Relaxed structures from a DFT study of O2 adsorbed on Ir(111) precovered with 1.9 (MeCp) per nm²

They can include metastable forms and reference structures, such as a clean host or a free molecule. Learned potentials proposed many of the starting structures, and made any amorphous part.

A slab (C18H21Ir150O2), relaxed in rev-vdW-DF2 with the first 100 atoms held:
191
Lattice="13.643 0 0 -6.8215 11.8152 0 0 0 27.5" pbc="T T F"
Ir 1.364 0.788 6
Ir 4.093 0.788 6
Ir 6.821 0.788 6
Ir 9.55 0.788 6
Ir 12.279 0.788 6
Ir 0 3.151 6
Ir 2.729 3.151 6
Ir 5.457 3.151 6
Ir 8.186 3.151 6
Ir 10.914 3.151 6
Ir -1.364 5.514 6
Ir 1.364 5.514 6
Ir 4.093 5.514 6
Ir 6.822 5.514 6
Ir 9.55 5.514 6
Ir -2.729 7.877 6
Ir 0 7.877 6
Ir 2.729 7.877 6
Ir 5.457 7.877 6
Ir 8.186 7.877 6
Ir -4.093 10.24 6
Ir -1.364 10.24 6
Ir 1.364 10.24 6
Ir 4.093 10.24 6
Ir 6.822 10.24 6
Ir 0 0 8.228
Ir 2.729 0 8.228
Ir 5.457 0 8.228
Ir 8.186 0 8.228
Ir 10.914 0 8.228
Ir -1.364 2.363 8.228
Ir 1.364 2.363 8.228
Ir 4.093 2.363 8.228
Ir 6.822 2.363 8.228
Ir 9.55 2.363 8.228
Ir -2.729 4.726 8.228
Ir 0 4.726 8.228
Ir 2.729 4.726 8.228
Ir 5.457 4.726 8.228
Ir 8.186 4.726 8.228
Ir -4.093 7.089 8.228
Ir -1.364 7.089 8.228
Ir 1.364 7.089 8.228
Ir 4.093 7.089 8.228
Ir 6.821 7.089 8.228
Ir -5.457 9.452 8.228
Ir -2.729 9.452 8.228
Ir 0 9.452 8.228
Ir 2.729 9.452 8.228
Ir 5.457 9.452 8.228
Ir 0 1.575 10.456
Ir 2.729 1.575 10.456
Ir 5.457 1.575 10.456
Ir 8.186 1.575 10.456
Ir 10.914 1.575 10.456
Ir -1.364 3.938 10.456
Ir 1.364 3.938 10.456
Ir 4.093 3.938 10.456
Ir 6.822 3.938 10.456
Ir 9.55 3.938 10.456
Ir -2.729 6.301 10.456
Ir 0 6.301 10.456
Ir 2.729 6.301 10.456
Ir 5.457 6.301 10.456
Ir 8.186 6.301 10.456
Ir -4.093 8.665 10.456
Ir -1.364 8.665 10.456
Ir 1.364 8.665 10.456
Ir 4.093 8.665 10.456
Ir 6.821 8.665 10.456
Ir -5.457 11.027 10.456
Ir -2.729 11.027 10.456
Ir 0 11.027 10.456
Ir 2.729 11.027 10.456
Ir 5.457 11.027 10.456
Ir 1.364 0.788 12.684
Ir 4.093 0.788 12.684
Ir 6.821 0.788 12.684
Ir 9.55 0.788 12.684
Ir 12.279 0.788 12.684
Ir 0 3.151 12.684
Ir 2.729 3.151 12.684
Ir 5.457 3.151 12.684
Ir 8.186 3.151 12.684
Ir 10.914 3.151 12.684
Ir -1.364 5.514 12.684
Ir 1.364 5.514 12.684
Ir 4.093 5.514 12.684
Ir 6.822 5.514 12.684
Ir 9.55 5.514 12.684
Ir -2.729 7.877 12.684
Ir 0 7.877 12.684
Ir 2.729 7.877 12.684
Ir 5.457 7.877 12.684
Ir 8.186 7.877 12.684
Ir -4.093 10.24 12.684
Ir -1.364 10.24 12.684
Ir 1.364 10.24 12.684
Ir 4.093 10.24 12.684
Ir 6.822 10.24 12.684
Ir 5.45 0.006 14.886
Ir -1.356 2.362 14.887
Ir 1.363 2.358 14.899
Ir 4.094 2.378 14.903
Ir 6.835 2.366 14.939
Ir 9.525 2.352 14.919
Ir -2.728 4.739 14.903
Ir 0.004 4.746 14.904
Ir 2.744 4.714 14.912
Ir 5.457 4.718 14.912
Ir 8.178 4.712 14.907
Ir -4.086 7.075 14.916
Ir -1.364 7.081 14.911
Ir 1.359 7.077 14.904
Ir 4.101 7.085 14.903
Ir 6.815 7.085 14.905
Ir -2.73 9.441 14.891
Ir -0.003 9.434 14.889
Ir -5.459 9.463 14.906
Ir 2.729 9.473 14.926
Ir 5.46 9.464 14.901
Ir -4.113 11.802 14.91
Ir 1.358 11.808 14.881
Ir 4.082 11.787 14.938
Ir 6.818 11.811 14.911
Ir 5.452 1.53 17.045
Ir 10.939 1.63 17.028
Ir -1.355 3.918 17.042
Ir 6.819 8.64 17.048
Ir -4.106 8.669 17.047
Ir -0.055 11.006 17.041
Ir 2.744 1.579 17.055
Ir 1.369 3.933 17.063
Ir 9.556 3.934 17.071
Ir 2.718 6.314 17.052
Ir 8.197 6.31 17.055
Ir -1.369 8.691 17.142
Ir 1.39 8.678 17.054
Ir 4.084 8.653 17.068
Ir -2.722 11.025 17.064
Ir 0.009 1.61 17.152
Ir 8.222 1.551 17.159
Ir 5.454 6.333 17.171
Ir 2.71 11.037 17.189
Ir 5.445 11.025 17.241
Ir 4.069 3.933 17.27
Ir 6.847 3.939 17.26
Ir -2.752 6.298 17.279
Ir 0.026 6.305 17.271
Ir -5.433 11.022 17.283
O 8.537 1.038 19.057
O 2.362 11.572 19.071
C 12.444 0.124 19.24
C -0.003 1.036 19.21
C 5.452 5.739 19.224
C -1.37 8.159 19.209
C 1.171 0.096 19.268
C 4.734 3.436 19.306
C 6.223 3.45 19.302
C 4.277 4.798 19.266
C 6.644 4.824 19.264
C -2.088 5.854 19.317
C -0.597 5.873 19.313
C -2.543 7.218 19.264
C -0.177 7.247 19.257
C 7.535 10.549 19.316
C 6.045 10.568 19.3
H 11.476 0.463 19.619
H 2.124 0.425 19.689
H 4.173 2.608 19.742
H 6.811 2.632 19.724
H 3.323 5.127 19.685
H 7.596 5.172 19.671
H -3.499 7.55 19.676
H 0.775 7.607 19.655
H 5.45 9.767 19.737
H -2.65 5.034 19.767
H -0.015 5.071 19.766
H -5.549 9.726 19.763
H -2.266 9.953 20.032
H -0.489 9.956 20.044
H -0.899 2.803 20.078
H 0.886 2.812 20.073
H 4.552 7.509 20.093
H 6.335 7.505 20.108
C -0.003 2.176 20.208
C 5.441 6.874 20.229
C -1.376 9.321 20.183
H 0 1.784 21.243
H -1.381 8.948 21.225
H 5.433 6.477 21.262

A slab (C18H21Ir150O2), relaxed in rev-vdW-DF2 with the first 100 atoms held:
191
Lattice="13.643 0 0 -6.8215 11.8152 0 0 0 27.5" pbc="T T F"
Ir 1.364 0.788 6
Ir 4.093 0.788 6
Ir 6.821 0.788 6
Ir 9.55 0.788 6
Ir 12.279 0.788 6
Ir 0 3.151 6
Ir 2.729 3.151 6
Ir 5.457 3.151 6
Ir 8.186 3.151 6
Ir 10.914 3.151 6
Ir -1.364 5.514 6
Ir 1.364 5.514 6
Ir 4.093 5.514 6
Ir 6.822 5.514 6
Ir 9.55 5.514 6
Ir -2.729 7.877 6
Ir 0 7.877 6
Ir 2.729 7.877 6
Ir 5.457 7.877 6
Ir 8.186 7.877 6
Ir -4.093 10.24 6
Ir -1.364 10.24 6
Ir 1.364 10.24 6
Ir 4.093 10.24 6
Ir 6.822 10.24 6
Ir 0 0 8.228
Ir 2.729 0 8.228
Ir 5.457 0 8.228
Ir 8.186 0 8.228
Ir 10.914 0 8.228
Ir -1.364 2.363 8.228
Ir 1.364 2.363 8.228
Ir 4.093 2.363 8.228
Ir 6.822 2.363 8.228
Ir 9.55 2.363 8.228
Ir -2.729 4.726 8.228
Ir 0 4.726 8.228
Ir 2.729 4.726 8.228
Ir 5.457 4.726 8.228
Ir 8.186 4.726 8.228
Ir -4.093 7.089 8.228
Ir -1.364 7.089 8.228
Ir 1.364 7.089 8.228
Ir 4.093 7.089 8.228
Ir 6.821 7.089 8.228
Ir -5.457 9.452 8.228
Ir -2.729 9.452 8.228
Ir 0 9.452 8.228
Ir 2.729 9.452 8.228
Ir 5.457 9.452 8.228
Ir 0 1.575 10.456
Ir 2.729 1.575 10.456
Ir 5.457 1.575 10.456
Ir 8.186 1.575 10.456
Ir 10.914 1.575 10.456
Ir -1.364 3.938 10.456
Ir 1.364 3.938 10.456
Ir 4.093 3.938 10.456
Ir 6.822 3.938 10.456
Ir 9.55 3.938 10.456
Ir -2.729 6.301 10.456
Ir 0 6.301 10.456
Ir 2.729 6.301 10.456
Ir 5.457 6.301 10.456
Ir 8.186 6.301 10.456
Ir -4.093 8.665 10.456
Ir -1.364 8.665 10.456
Ir 1.364 8.665 10.456
Ir 4.093 8.665 10.456
Ir 6.821 8.665 10.456
Ir -5.457 11.027 10.456
Ir -2.729 11.027 10.456
Ir 0 11.027 10.456
Ir 2.729 11.027 10.456
Ir 5.457 11.027 10.456
Ir 1.364 0.788 12.684
Ir 4.093 0.788 12.684
Ir 6.821 0.788 12.684
Ir 9.55 0.788 12.684
Ir 12.279 0.788 12.684
Ir 0 3.151 12.684
Ir 2.729 3.151 12.684
Ir 5.457 3.151 12.684
Ir 8.186 3.151 12.684
Ir 10.914 3.151 12.684
Ir -1.364 5.514 12.684
Ir 1.364 5.514 12.684
Ir 4.093 5.514 12.684
Ir 6.822 5.514 12.684
Ir 9.55 5.514 12.684
Ir -2.729 7.877 12.684
Ir 0 7.877 12.684
Ir 2.729 7.877 12.684
Ir 5.457 7.877 12.684
Ir 8.186 7.877 12.684
Ir -4.093 10.24 12.684
Ir -1.364 10.24 12.684
Ir 1.364 10.24 12.684
Ir 4.093 10.24 12.684
Ir 6.822 10.24 12.684
Ir 2.71 0.001 14.896
Ir 5.453 0.007 14.884
Ir 13.632 0.006 14.911
Ir -1.36 2.356 14.889
Ir 1.343 2.364 14.912
Ir 4.093 2.372 14.883
Ir 6.842 2.369 14.949
Ir 0.001 4.744 14.912
Ir 2.73 4.739 14.901
Ir 5.471 4.716 14.908
Ir 8.186 4.722 14.917
Ir 10.905 4.714 14.905
Ir -1.357 7.076 14.906
Ir 1.363 7.09 14.907
Ir 4.085 7.089 14.904
Ir 6.825 7.087 14.902
Ir 9.542 7.082 14.899
Ir -2.734 9.449 14.885
Ir 0.015 9.434 14.891
Ir 2.72 9.463 14.936
Ir 5.448 9.467 14.911
Ir 8.176 9.461 14.895
Ir 1.359 11.805 14.883
Ir 4.086 11.798 14.941
Ir 9.527 2.372 14.955
Ir 10.946 1.62 17.035
Ir -2.72 6.312 17.049
Ir -1.407 8.681 17.038
Ir -0.072 11.009 17.027
Ir 8.2 1.502 17.137
Ir 2.766 1.595 17.052
Ir 5.425 1.563 17.073
Ir -1.364 3.947 17.059
Ir 1.377 3.933 17.06
Ir 4.088 3.925 17.068
Ir 5.437 6.31 17.052
Ir 8.179 6.348 17.146
Ir 6.819 8.65 17.05
Ir -4.087 8.678 17.061
Ir 4.12 8.653 17.058
Ir -2.73 11.029 17.067
Ir 2.722 11.037 17.145
Ir 2.751 6.288 17.166
Ir 1.357 8.677 17.231
Ir -5.424 11.022 17.153
Ir 0.023 1.607 17.259
Ir 6.801 3.937 17.282
Ir 9.57 3.95 17.277
Ir -0.018 6.285 17.279
Ir 5.462 11.012 17.273
O 8.405 0.882 19.039
O 2.311 11.461 19.038
C 0.698 1.019 19.248
C 8.157 5.848 19.213
C 2.247 6.618 19.218
C 2.031 8.107 19.241
C -5.887 11.349 19.215
C -0.712 1.296 19.302
C 7.473 3.545 19.333
C 8.965 3.587 19.335
C 6.997 4.896 19.272
C 9.362 4.96 19.266
C 0.854 6.053 19.272
C -0.114 7.117 19.308
C 0.628 8.409 19.288
C 6.372 10.765 19.272
C 5.387 11.811 19.31
H 10.313 5.337 19.648
H 2.796 8.78 19.635
H 1.462 1.686 19.655
H -1.147 2.197 19.739
H 0.679 5.061 19.698
H 6.035 5.216 19.676
H 0.212 9.326 19.707
H 6.205 9.768 19.684
H 4.383 11.708 19.726
H 6.927 2.711 19.774
H 9.551 2.789 19.787
H -1.107 7.037 19.752
H 7.253 7.639 20.029
H 3.39 4.988 20.081
H 4.217 6.567 20.105
H 9.032 7.627 20.068
H -4.698 9.752 20.076
H -3.897 11.334 20.061
C 3.242 6.07 20.222
C 8.136 7.002 20.192
C -4.864 10.829 20.205
H 8.11 6.626 21.232
H -5.207 11.012 21.241
H 2.885 6.246 21.255

A slab (C18H21Ir150O2), relaxed in rev-vdW-DF2 with the first 100 atoms held:
191
Lattice="13.643 0 0 -6.8215 11.8152 0 0 0 27.5" pbc="T T F"
Ir 1.364 0.788 6
Ir 4.093 0.788 6
Ir 6.821 0.788 6
Ir 9.55 0.788 6
Ir 12.279 0.788 6
Ir 0 3.151 6
Ir 2.729 3.151 6
Ir 5.457 3.151 6
Ir 8.186 3.151 6
Ir 10.914 3.151 6
Ir -1.364 5.514 6
Ir 1.364 5.514 6
Ir 4.093 5.514 6
Ir 6.822 5.514 6
Ir 9.55 5.514 6
Ir -2.729 7.877 6
Ir 0 7.877 6
Ir 2.729 7.877 6
Ir 5.457 7.877 6
Ir 8.186 7.877 6
Ir -4.093 10.24 6
Ir -1.364 10.24 6
Ir 1.364 10.24 6
Ir 4.093 10.24 6
Ir 6.822 10.24 6
Ir 0 0 8.228
Ir 2.729 0 8.228
Ir 5.457 0 8.228
Ir 8.186 0 8.228
Ir 10.914 0 8.228
Ir -1.364 2.363 8.228
Ir 1.364 2.363 8.228
Ir 4.093 2.363 8.228
Ir 6.822 2.363 8.228
Ir 9.55 2.363 8.228
Ir -2.729 4.726 8.228
Ir 0 4.726 8.228
Ir 2.729 4.726 8.228
Ir 5.457 4.726 8.228
Ir 8.186 4.726 8.228
Ir -4.093 7.089 8.228
Ir -1.364 7.089 8.228
Ir 1.364 7.089 8.228
Ir 4.093 7.089 8.228
Ir 6.821 7.089 8.228
Ir -5.457 9.452 8.228
Ir -2.729 9.452 8.228
Ir 0 9.452 8.228
Ir 2.729 9.452 8.228
Ir 5.457 9.452 8.228
Ir 0 1.575 10.456
Ir 2.729 1.575 10.456
Ir 5.457 1.575 10.456
Ir 8.186 1.575 10.456
Ir 10.914 1.575 10.456
Ir -1.364 3.938 10.456
Ir 1.364 3.938 10.456
Ir 4.093 3.938 10.456
Ir 6.822 3.938 10.456
Ir 9.55 3.938 10.456
Ir -2.729 6.301 10.456
Ir 0 6.301 10.456
Ir 2.729 6.301 10.456
Ir 5.457 6.301 10.456
Ir 8.186 6.301 10.456
Ir -4.093 8.665 10.456
Ir -1.364 8.665 10.456
Ir 1.364 8.665 10.456
Ir 4.093 8.665 10.456
Ir 6.821 8.665 10.456
Ir -5.457 11.027 10.456
Ir -2.729 11.027 10.456
Ir 0 11.027 10.456
Ir 2.729 11.027 10.456
Ir 5.457 11.027 10.456
Ir 1.364 0.788 12.684
Ir 4.093 0.788 12.684
Ir 6.821 0.788 12.684
Ir 9.55 0.788 12.684
Ir 12.279 0.788 12.684
Ir 0 3.151 12.684
Ir 2.729 3.151 12.684
Ir 5.457 3.151 12.684
Ir 8.186 3.151 12.684
Ir 10.914 3.151 12.684
Ir -1.364 5.514 12.684
Ir 1.364 5.514 12.684
Ir 4.093 5.514 12.684
Ir 6.822 5.514 12.684
Ir 9.55 5.514 12.684
Ir -2.729 7.877 12.684
Ir 0 7.877 12.684
Ir 2.729 7.877 12.684
Ir 5.457 7.877 12.684
Ir 8.186 7.877 12.684
Ir -4.093 10.24 12.684
Ir -1.364 10.24 12.684
Ir 1.364 10.24 12.684
Ir 4.093 10.24 12.684
Ir 6.822 10.24 12.684
Ir 5.441 0 14.914
Ir -1.368 2.379 14.934
Ir 1.366 2.359 14.89
Ir 4.098 2.376 14.905
Ir 6.819 2.38 14.911
Ir 9.548 2.354 14.892
Ir -2.726 4.723 14.882
Ir 0.003 4.735 14.895
Ir 2.745 4.714 14.912
Ir 5.457 4.722 14.906
Ir 8.172 4.715 14.911
Ir -1.357 7.092 14.91
Ir 1.355 7.083 14.91
Ir 4.097 7.089 14.896
Ir 6.824 7.086 14.896
Ir -5.437 9.44 14.911
Ir -2.735 9.452 14.907
Ir -0.002 9.453 14.891
Ir 2.727 9.472 14.904
Ir 5.459 9.471 14.902
Ir -4.075 11.801 14.911
Ir 1.37 11.803 14.912
Ir 4.094 11.812 14.905
Ir 6.81 11.803 14.917
Ir -4.077 7.093 14.959
Ir 5.452 1.563 17.048
Ir 8.166 1.579 17.05
Ir 2.702 6.318 17.045
Ir 4.092 8.642 17.042
Ir 0.032 1.594 17.054
Ir 2.706 1.583 17.065
Ir 10.905 1.585 17.121
Ir -1.393 3.935 17.135
Ir 1.37 3.909 17.065
Ir 9.525 3.906 17.056
Ir -2.753 6.229 17.084
Ir 5.449 6.333 17.135
Ir 8.183 6.307 17.06
Ir -1.35 8.679 17.104
Ir 1.36 8.656 17.061
Ir 6.814 8.656 17.055
Ir -5.474 11.042 17.053
Ir 0.006 11.037 17.053
Ir 0.034 6.319 17.156
Ir 4.058 3.933 17.306
Ir 6.826 3.93 17.287
Ir -4.112 8.639 17.298
Ir -2.735 11.045 17.29
Ir 2.689 11.017 17.296
Ir 5.471 11.013 17.282
O -1.794 5.214 18.801
O -0.541 5.974 19.03
C 10.93 1.058 19.181
C 5.464 5.796 19.184
C -1.782 8.922 19.169
C 12.095 0.123 19.269
C 9.73 0.177 19.277
C 6.189 3.518 19.333
C 4.274 4.896 19.282
C 6.644 4.88 19.272
C -3.146 8.326 19.273
C -2.002 10.398 19.273
C 4.794 10.583 19.322
C -3.414 10.668 19.334
C 4.691 3.521 19.378
C -4.143 9.361 19.374
C 3.297 10.607 19.365
H 8.781 0.549 19.672
H 13.054 0.451 19.674
H 7.606 5.216 19.664
H 3.322 5.252 19.684
H -3.291 7.318 19.666
H -1.234 11.065 19.669
H 10.953 1.966 19.796
H 6.756 2.704 19.788
H 5.47 6.694 19.816
H -0.982 8.458 19.756
H 5.34 9.755 19.777
H -3.852 11.555 19.795
H 4.307 1.473 19.932
H 2.791 8.555 19.852
H 7.526 10.021 19.936
H 2.882 2.54 20.045
H 7.764 8.257 20.038
H 1.46 9.714 20.07
C 3.97 2.485 20.196
C 8.247 9.233 20.195
C 2.547 9.58 20.17
H 2.815 9.685 21.238
H 4.186 2.652 21.267
H -5.146 9.333 21.268

A slab (C18H21Ir150O2), relaxed in rev-vdW-DF2 with the first 100 atoms held:
191
Lattice="13.643 0 0 -6.8215 11.8152 0 0 0 27.5" pbc="T T F"
Ir 1.364 0.788 6
Ir 4.093 0.788 6
Ir 6.821 0.788 6
Ir 9.55 0.788 6
Ir 12.279 0.788 6
Ir 0 3.151 6
Ir 2.729 3.151 6
Ir 5.457 3.151 6
Ir 8.186 3.151 6
Ir 10.914 3.151 6
Ir -1.364 5.514 6
Ir 1.364 5.514 6
Ir 4.093 5.514 6
Ir 6.822 5.514 6
Ir 9.55 5.514 6
Ir -2.729 7.877 6
Ir 0 7.877 6
Ir 2.729 7.877 6
Ir 5.457 7.877 6
Ir 8.186 7.877 6
Ir -4.093 10.24 6
Ir -1.364 10.24 6
Ir 1.364 10.24 6
Ir 4.093 10.24 6
Ir 6.822 10.24 6
Ir 0 0 8.228
Ir 2.729 0 8.228
Ir 5.457 0 8.228
Ir 8.186 0 8.228
Ir 10.914 0 8.228
Ir -1.364 2.363 8.228
Ir 1.364 2.363 8.228
Ir 4.093 2.363 8.228
Ir 6.822 2.363 8.228
Ir 9.55 2.363 8.228
Ir -2.729 4.726 8.228
Ir 0 4.726 8.228
Ir 2.729 4.726 8.228
Ir 5.457 4.726 8.228
Ir 8.186 4.726 8.228
Ir -4.093 7.089 8.228
Ir -1.364 7.089 8.228
Ir 1.364 7.089 8.228
Ir 4.093 7.089 8.228
Ir 6.821 7.089 8.228
Ir -5.457 9.452 8.228
Ir -2.729 9.452 8.228
Ir 0 9.452 8.228
Ir 2.729 9.452 8.228
Ir 5.457 9.452 8.228
Ir 0 1.575 10.456
Ir 2.729 1.575 10.456
Ir 5.457 1.575 10.456
Ir 8.186 1.575 10.456
Ir 10.914 1.575 10.456
Ir -1.364 3.938 10.456
Ir 1.364 3.938 10.456
Ir 4.093 3.938 10.456
Ir 6.822 3.938 10.456
Ir 9.55 3.938 10.456
Ir -2.729 6.301 10.456
Ir 0 6.301 10.456
Ir 2.729 6.301 10.456
Ir 5.457 6.301 10.456
Ir 8.186 6.301 10.456
Ir -4.093 8.665 10.456
Ir -1.364 8.665 10.456
Ir 1.364 8.665 10.456
Ir 4.093 8.665 10.456
Ir 6.821 8.665 10.456
Ir -5.457 11.027 10.456
Ir -2.729 11.027 10.456
Ir 0 11.027 10.456
Ir 2.729 11.027 10.456
Ir 5.457 11.027 10.456
Ir 1.364 0.788 12.684
Ir 4.093 0.788 12.684
Ir 6.821 0.788 12.684
Ir 9.55 0.788 12.684
Ir 12.279 0.788 12.684
Ir 0 3.151 12.684
Ir 2.729 3.151 12.684
Ir 5.457 3.151 12.684
Ir 8.186 3.151 12.684
Ir 10.914 3.151 12.684
Ir -1.364 5.514 12.684
Ir 1.364 5.514 12.684
Ir 4.093 5.514 12.684
Ir 6.822 5.514 12.684
Ir 9.55 5.514 12.684
Ir -2.729 7.877 12.684
Ir 0 7.877 12.684
Ir 2.729 7.877 12.684
Ir 5.457 7.877 12.684
Ir 8.186 7.877 12.684
Ir -4.093 10.24 12.684
Ir -1.364 10.24 12.684
Ir 1.364 10.24 12.684
Ir 4.093 10.24 12.684
Ir 6.822 10.24 12.684
Ir 5.45 0.005 14.886
Ir -1.355 2.363 14.888
Ir 1.363 2.359 14.9
Ir 4.094 2.378 14.903
Ir 6.835 2.365 14.939
Ir 9.525 2.351 14.918
Ir -2.727 4.738 14.902
Ir 0.004 4.746 14.903
Ir 2.744 4.713 14.91
Ir 5.456 4.718 14.912
Ir 8.178 4.712 14.906
Ir -1.365 7.081 14.915
Ir 1.355 7.074 14.907
Ir 4.1 7.085 14.902
Ir 6.814 7.085 14.904
Ir 9.555 7.076 14.914
Ir -2.731 9.442 14.891
Ir -0.003 9.433 14.888
Ir -5.459 9.463 14.906
Ir 2.73 9.472 14.921
Ir 5.46 9.464 14.899
Ir -4.113 11.801 14.912
Ir 1.358 11.807 14.883
Ir 4.082 11.788 14.936
Ir 6.818 11.812 14.911
Ir 5.452 1.529 17.045
Ir 10.939 1.632 17.028
Ir -1.353 3.92 17.041
Ir 6.818 8.64 17.047
Ir -4.106 8.67 17.046
Ir 1.387 8.68 17.047
Ir -0.057 11.006 17.043
Ir 2.743 1.58 17.055
Ir 1.368 3.937 17.065
Ir 9.555 3.932 17.069
Ir 2.718 6.312 17.051
Ir 8.194 6.31 17.053
Ir -1.366 8.688 17.146
Ir 4.084 8.653 17.065
Ir -2.722 11.025 17.067
Ir 0.009 1.61 17.153
Ir 8.221 1.55 17.159
Ir 5.451 6.334 17.173
Ir 2.711 11.039 17.185
Ir 5.444 11.025 17.24
Ir 4.069 3.932 17.27
Ir 6.848 3.94 17.26
Ir -2.754 6.295 17.266
Ir 0.03 6.315 17.309
Ir -5.434 11.023 17.283
O 8.541 1.036 19.057
O 2.364 11.567 19.069
C 12.442 0.122 19.239
C -0.006 1.034 19.21
C 5.448 5.736 19.225
C -1.397 8.114 19.197
C 1.169 0.094 19.268
C 4.742 3.428 19.305
C 6.231 3.45 19.301
C 4.278 4.789 19.267
C 6.644 4.826 19.263
C -2.134 5.835 19.31
C -0.644 5.848 19.332
C -2.58 7.201 19.264
C -0.197 7.217 19.335
C 7.533 10.547 19.315
C 6.043 10.566 19.299
H 11.474 0.462 19.618
H 2.122 0.423 19.689
H 4.186 2.598 19.741
H 6.822 2.635 19.723
H -2.706 5.014 19.744
H 3.324 5.108 19.692
H 7.595 5.179 19.669
H -3.541 7.539 19.656
H 1.372 8.675 19.704
H 5.448 9.764 19.736
H -0.077 5.038 19.793
H -1.414 9.012 19.829
H -5.55 9.725 19.762
H 1.841 6.986 20.03
H -0.905 2.795 20.084
H 0.88 2.812 20.074
H 4.548 7.509 20.09
H 6.33 7.499 20.116
C 1.011 7.702 20.084
C -0.007 2.172 20.21
C 5.434 6.87 20.231
H 0.734 7.846 21.146
H 0 1.778 21.244
H 5.418 6.473 21.264
